Relaxed surfaces of SrRhO3 (Pnma)

Miller indices refer to the conventional cell with roughly a = 5.6 Å, b = 7.9 Å, c = 5.6 Å. A slab's termination, or an adsorbate's site, needn't be the most stable one. Unless it was free, the lattice is the bulk crystal's, which may come from another functional.

A (010) slab (24 O, 8 Rh and 8 Sr atoms, net moment 8 μB), relaxed in r2SCAN with the first 14 atoms held:
40
Lattice="5.5533 0 0 0 5.5646 0 0 0 29.4215" pbc="T T F"
O 3.94 1.166 13.308
O 4.39 3.948 13.308
Rh 0 0 13.589
Rh 2.777 2.782 13.589
O 1.163 1.617 13.87
O 1.614 4.399 13.87
Sr 2.744 0.199 15.552
O 3.163 2.719 15.552
Sr 0.032 2.981 15.552
O 5.167 5.502 15.552
O 1.163 1.617 17.234
O 1.614 4.399 17.234
Rh 0 0 17.515
Rh 2.777 2.782 17.515
O 2.952 2.74 7.652
O 5.378 5.522 7.652
Sr 2.821 0.135 7.836
Sr 5.508 2.917 7.836
O 1.124 1.634 9.442
O 1.652 4.417 9.442
Rh 2.776 2.76 9.627
Rh 0 5.542 9.627
O 3.895 1.098 9.818
O 4.435 3.88 9.818
O 0.329 0.036 11.634
Sr 5.534 2.586 11.631
O 2.447 2.818 11.634
Sr 2.796 5.368 11.631
O 3.953 1.186 17.828
O 4.377 3.968 17.828
O 0.468 0.139 19.451
Sr 5.483 2.62 19.547
O 2.309 2.921 19.451
Sr 2.847 5.402 19.547
O 4.082 1.262 21.166
O 4.248 4.044 21.166
Rh 2.709 2.704 21.356
Rh 0.067 5.486 21.356
O 1.298 1.439 21.734
O 1.478 4.221 21.734

A (001) slab (24 O, 8 Rh and 8 Sr atoms, net moment 8 μB), relaxed in r2SCAN:
40
Lattice="5.5646 0 0 0 7.8519 0 0 0 26.0559" pbc="T T F"
O 3.922 3.958 7.824
O 3.922 7.82 7.824
O 0.184 1.963 8.582
Sr 2.65 5.889 8.742
Rh 5.388 0.038 8.933
Sr 2.841 1.963 8.919
Rh 5.388 3.888 8.933
O 0.074 5.889 8.948
O 1.6 0.096 9.994
O 1.6 3.83 9.994
O 4.42 0.363 10.583
O 4.42 3.563 10.583
O 2.975 5.889 11.154
Rh 2.785 3.961 11.618
Sr 5.465 5.889 11.582
Rh 2.785 7.817 11.618
Sr 0.23 1.963 11.724
O 2.645 1.963 11.956
O 1.179 4.239 12.809
O 1.179 7.538 12.809
O 3.962 4.239 13.247
O 3.962 7.538 13.247
O 5.427 1.963 14.1
Sr 3.012 1.963 14.332
Rh 0.002 3.961 14.438
Rh 0.002 7.817 14.438
Sr 2.682 5.889 14.474
O 0.192 5.889 14.902
O 1.638 0.363 15.473
O 1.638 3.563 15.473
O 4.382 0.096 16.062
O 4.382 3.83 16.062
Rh 2.605 0.038 17.122
Sr 0.059 1.963 17.137
Rh 2.605 3.888 17.122
O 2.856 5.889 17.108
Sr 5.432 5.889 17.314
O 2.966 1.963 17.474
O 1.139 3.958 18.232
O 1.139 7.82 18.232

A (121) slab (48 O, 16 Rh and 16 Sr atoms, net moment 16 μB), relaxed in r2SCAN:
80
Lattice="7.8616 0 0 -0.0161 11.1111 0 0 0 26.1872" pbc="T T F"
O 7.758 3.999 7.838
O 3.844 1.69 7.89
O 4.098 7.103 7.875
O 7.796 9.473 7.894
O 1.981 5.553 8.488
O 5.918 0.284 8.841
Sr 5.848 2.835 8.807
Sr 1.911 2.867 8.788
O 1.981 10.907 8.789
Sr 2.088 8.344 8.869
Rh 3.932 0.189 8.997
Rh 0.072 5.435 8.998
Rh 3.903 5.693 9.038
Sr 5.988 8.233 9.018
Rh -0.009 10.947 8.995
O 5.909 5.528 9.316
O 0.242 1.569 10.042
O 3.705 3.972 10.048
O 0.219 7.182 9.991
O 4.136 9.504 9.998
O 3.389 6.83 10.525
O 0.419 4.377 10.586
O 7.47 9.936 10.616
O 3.689 1.094 10.685
O 5.909 2.784 11.225
O 5.874 7.884 11.615
Rh 3.92 8.337 11.65
O 1.946 8.797 11.614
Sr 1.74 0.102 11.687
Sr 5.755 0.111 11.672
Rh 0.007 2.758 11.668
Rh 3.951 2.79 11.675
Rh 0.006 8.309 11.651
Sr 6.101 5.462 11.821
Sr 2.092 5.396 11.97
O 1.982 2.734 12.091
O 7.559 1.154 12.874
O 4.193 4.404 12.86
O 0.289 6.726 12.887
O 4.224 9.871 12.931
O 4.257 1.6 13.314
O 7.576 3.994 13.256
O 3.65 7.139 13.3
O 7.608 9.461 13.327
O 1.973 0.02 14.096
Sr 1.847 8.469 14.217
Sr 5.699 8.403 14.366
Sr 6.062 2.643 14.515
Sr 2.215 2.652 14.501
Rh 0.018 5.528 14.538
Rh 3.933 5.556 14.536
Rh -0.012 11.075 14.512
Rh 3.932 11.107 14.519
O 1.993 5.068 14.574
O 5.926 5.981 14.573
O 5.891 11.081 14.962
O 0.266 1.66 15.502
O 4.331 3.929 15.571
O 3.52 9.487 15.601
O 0.55 7.035 15.662
O 3.713 1.185 16.146
O 0.234 9.893 16.139
O 7.665 4.361 16.189
O 3.72 6.683 16.196
O 5.892 8.336 16.872
Rh 0.036 8.171 17.149
Rh 0.023 2.565 17.191
Rh 3.948 2.918 17.192
Sr 5.813 5.632 17.17
Rh 3.866 8.43 17.189
O 5.898 2.47 17.346
Sr 1.85 5.521 17.318
O 1.958 2.957 17.398
Sr 2.028 10.998 17.4
Sr 5.953 11.03 17.381
O 1.958 8.312 17.699
O 0.111 1.063 18.297
O 4.004 4.392 18.294
O 7.703 6.762 18.312
O 4.042 9.866 18.35

A (101) slab (36 O, 12 Rh and 12 Sr atoms, net moment 12 μB), relaxed in r2SCAN with the first 20 atoms held:
60
Lattice="7.8519 0 0 0 7.8616 0 0 0 25.7092" pbc="T T F"
Sr 5.889 5.994 11.631
Sr 5.889 2.109 11.676
O 4.207 4.23 11.794
O 7.571 4.23 11.794
O 0.281 7.523 11.794
O 3.645 7.523 11.794
Sr 1.963 1.782 11.912
Sr 1.963 5.758 11.958
O 4.207 1.942 13.441
O 7.571 1.942 13.441
O 1.963 3.678 13.441
O 5.889 7.52 13.53
Rh 0 3.907 13.76
Rh 3.926 3.907 13.76
Rh 0 7.837 13.76
Rh 3.926 7.837 13.76
O 1.963 0.293 13.989
O 5.889 4.135 14.078
O 0.281 5.871 14.078
O 3.645 5.871 14.078
O 4.039 0.107 7.821
O 7.738 0.107 7.821
O 0.136 3.808 7.827
O 3.79 3.808 7.827
Sr 5.889 5.77 7.888
Sr 5.889 1.823 7.988
Sr 1.963 5.743 8.026
Sr 1.963 1.892 8.108
O 5.889 3.565 9.603
O 4.27 5.883 9.569
O 7.508 5.883 9.569
O 1.963 7.535 9.561
Rh 0.014 3.915 9.809
Rh 3.912 3.915 9.809
Rh 0.006 7.845 9.801
Rh 3.92 7.845 9.801
O 5.889 0.322 10.011
O 0.358 1.949 10.026
O 3.568 1.949 10.026
O 1.963 4.304 9.964
Sr 5.889 2.114 15.608
O 4.258 0.346 15.711
O 7.519 0.346 15.711
O 0.302 3.477 15.689
O 3.624 3.477 15.689
Sr 5.889 6.02 15.694
Sr 1.963 5.728 15.907
Sr 1.963 1.769 15.951
O 4.033 5.84 17.291
O 7.745 5.84 17.291
O 5.889 3.782 17.511
O 1.963 7.679 17.5
Rh 0.017 3.83 17.599
Rh 3.909 3.83 17.599
Rh 3.982 7.852 17.617
Rh 7.796 7.852 17.617
O 1.963 4.031 17.911
O 0.124 1.907 18.027
O 3.802 1.907 18.027
O 5.889 7.854 18.007

A (210) slab (48 O, 16 Rh and 16 Sr atoms, net moment 16 μB), relaxed in r2SCAN:
80
Lattice="5.5533 0 0 0 16.6605 0 0 0 25.8902" pbc="T T F"
O 1.188 13.442 7.912
O 1.736 5.393 8.049
O 3.009 15.445 7.959
O 5.289 7.22 8.288
Rh 2.879 0.587 8.364
Sr 2.761 7.613 8.521
Sr 0.056 15.534 8.453
O 4.33 1.64 8.621
O 1.267 1.363 8.704
O 3.879 9.948 8.918
Rh 2.649 13.771 9.019
Rh 0.188 5.656 9.07
O 1.284 9.559 9.336
Sr 0.006 11.733 9.387
Sr 2.759 3.689 9.524
O 0.251 3.77 9.687
O 2.351 12.075 9.957
O 4.439 13.967 10.024
O 3.907 5.744 10.124
Rh 5.549 1.824 10.197
Rh 2.753 10.179 10.349
O 1.636 14.798 10.351
O 1.077 6.374 10.618
O 5.165 16.566 10.659
O 3.156 8.31 10.93
Sr 0.014 8.473 11.177
Sr 2.782 0.035 11.329
O 3.948 2.41 11.294
O 4.376 10.847 11.455
Rh 0.015 14.774 11.539
Rh 2.811 6.472 11.628
O 1.242 2.034 11.813
O 1.563 10.44 11.948
Sr 5.508 4.52 12.092
O 2.405 4.597 12.205
Sr 2.863 12.909 12.194
O 0.428 12.976 12.3
O 4.443 6.613 12.775
O 3.965 14.984 12.807
Rh 2.803 2.763 12.902
Rh 0.026 11.143 12.989
O 1.666 7.293 13.115
O 1.189 15.582 13.083
O 3.205 0.931 13.59
Sr 0.086 0.997 13.696
O 5.181 9.309 13.685
Sr 2.731 9.387 13.798
O 4.34 3.466 13.942
O 4.019 11.872 14.077
Rh 0.034 7.434 14.263
O 1.6 3.059 14.435
Rh 2.791 15.792 14.351
O 1.171 11.496 14.596
Sr 0.006 13.872 14.561
Sr 2.791 5.433 14.713
O 0.38 5.596 14.96
O 2.389 14.001 15.231
O 3.854 7.532 15.272
Rh 5.53 3.727 15.541
O 4.412 15.768 15.539
Rh 2.772 12.082 15.693
O 1.13 8.162 15.767
O 5.127 1.832 15.933
O 1.662 16.599 15.866
O 3.027 10.136 16.203
Sr 5.535 10.217 16.366
Sr 2.783 2.173 16.504
O 4.06 4.347 16.554
Rh 2.965 8.25 16.82
Rh 5.426 0.136 16.871
O 1.103 3.958 16.972
O 4.044 12.543 17.186
O 1.554 12.266 17.269
Sr 5.538 6.293 17.369
Sr 2.833 15.032 17.438
Rh 0.102 13.319 17.526
O 2.512 6.686 17.602
O 4.513 8.513 17.841
O 0.233 15.121 17.931
O 3.964 0.464 17.978

A (011) slab (36 O, 12 Rh and 12 Sr atoms, net moment 12 μB), relaxed in r2SCAN:
60
Lattice="5.5646 0 0 0 9.6172 0 0 0 29.0017" pbc="T T F"
Rh 2.676 1.712 8.448
O 2.943 3.515 8.393
O 0.973 1.118 8.536
O 4.047 0.544 8.565
Sr 5.556 3.731 8.74
O 0.102 8.201 8.784
O 1.517 5.709 8.913
Sr 2.934 7.798 8.85
O 4.246 5.754 9.092
Rh 5.545 0.007 9.912
Rh 2.813 4.839 9.941
O 1.759 8.953 10.724
O 1.296 3.703 10.784
O 4.102 3.689 10.964
Sr 0.154 6.465 10.972
O 4.446 8.506 11.203
O 5.482 1.415 11.327
Sr 2.719 1.655 11.37
O 2.667 6.238 11.362
Rh 0.004 3.175 12.207
Rh 2.778 8.017 12.215
O 5.497 5.032 12.967
O 2.818 0.138 13.218
O 1.127 7.559 13.25
O 1.591 2.745 13.401
Sr 2.936 4.809 13.377
Sr 5.367 9.597 13.417
O 4.335 2.509 13.694
O 3.895 7.234 13.678
Rh 5.552 6.399 14.406
Rh 2.77 1.611 14.596
O 1.113 0.776 15.324
O 1.552 5.501 15.307
Sr 0.154 3.2 15.625
O 4.374 5.264 15.601
Sr 2.585 8.03 15.584
O 3.909 0.451 15.752
O 0.036 7.872 15.784
O 2.714 2.978 16.035
Rh 2.787 4.835 16.795
Rh 5.56 9.61 16.786
O 5.449 1.771 17.64
Sr 5.501 6.355 17.632
O 2.7 6.595 17.674
O 1.664 9.121 17.799
Sr 2.936 1.545 18.03
O 1.32 4.321 18.038
O 4.078 4.307 18.218
O 4.541 8.674 18.278
Rh 0.031 3.17 19.061
Rh 2.763 8.003 19.09
O 1.464 2.256 19.909
O 4.299 2.301 20.089
Sr 0.152 0.212 20.152
O 2.884 9.426 20.218
Sr 2.773 4.279 20.262
O 1.265 7.466 20.436
O 3.755 6.892 20.466
O 0.16 4.494 20.609
Rh 5.458 6.297 20.554

A (111) slab (36 O, 12 Rh and 12 Sr atoms, net moment 14 μB), relaxed in r2SCAN with the first 23 atoms held:
60
Lattice="7.8616 0 0 3.9227 8.7808 0 0 0 26.493" pbc="T T F"
O 1.974 1.357 11.249
O 8.184 6.392 11.215
O 8.187 3.609 11.763
Sr 6.064 7.844 12.073
Sr 9.949 7.824 12.114
O 3.71 3.364 12.252
O 5.904 5.153 12.436
O 4.262 0.62 12.721
Rh 3.939 5.262 12.847
Rh 7.87 5.262 12.847
O 7.555 1.122 12.973
O 9.836 5.37 13.258
O 4.167 7.159 13.441
Sr 1.814 2.679 13.62
Sr 5.79 2.7 13.579
O 7.552 6.914 13.93
O 1.981 0.385 14.445
O 7.555 4.131 14.479
Rh 3.939 8.772 14.604
Rh 7.87 8.772 14.604
O 4.262 4.633 14.73
O 9.836 8.378 14.764
O 4.264 1.849 15.278
O 4.038 8.385 7.808
Sr 6.096 1.085 8.643
O 7.599 5.437 8.572
Sr 1.993 0.93 8.754
O 9.847 6.887 8.866
O 8.055 2.494 9.269
O 3.738 2.818 9.342
Rh 7.867 7.076 9.269
Rh 3.861 7.261 9.288
O 5.85 7.323 9.655
O 4.175 0.17 9.838
Sr 9.682 4.464 9.982
Sr 5.768 4.544 10.099
O 7.387 0.006 10.429
O 5.901 2.252 10.896
O 3.694 5.89 10.874
Rh 3.945 1.823 11.051
Rh 7.886 1.793 11.099
Sr 6.004 5.955 15.558
Sr 10.023 6.004 15.573
O 7.658 1.589 15.848
O 2.001 3.318 15.972
O 4.369 7.588 16.117
Rh 7.856 3.529 16.314
Rh 3.953 3.461 16.444
O 7.641 8.266 16.544
O 5.949 3.588 16.811
Sr 1.868 0.937 17.116
Sr 5.771 0.93 17.258
O 8.251 5.048 17.382
O 3.793 5.193 17.415
Rh 7.827 6.816 17.796
O 3.759 2.346 17.894
Rh 3.935 7.054 17.945
O 9.769 7.289 17.869
O 6.002 6.894 18.269
O 3.985 8.766 18.576
